Relaxed crystal structures

KSrSb (P4/nmm), relaxed in r2SCAN:
{"group": "P4/nmm", "origin": 2, "cell": {"a": 5.621, "c": 8.395}, "sites": [["K", "2c", 0.25, 0.25, 0.6234], ["Sr", "2a", 0.75, 0.25, 0], ["Sb", "2c", 0.25, 0.25, 0.2084]]}
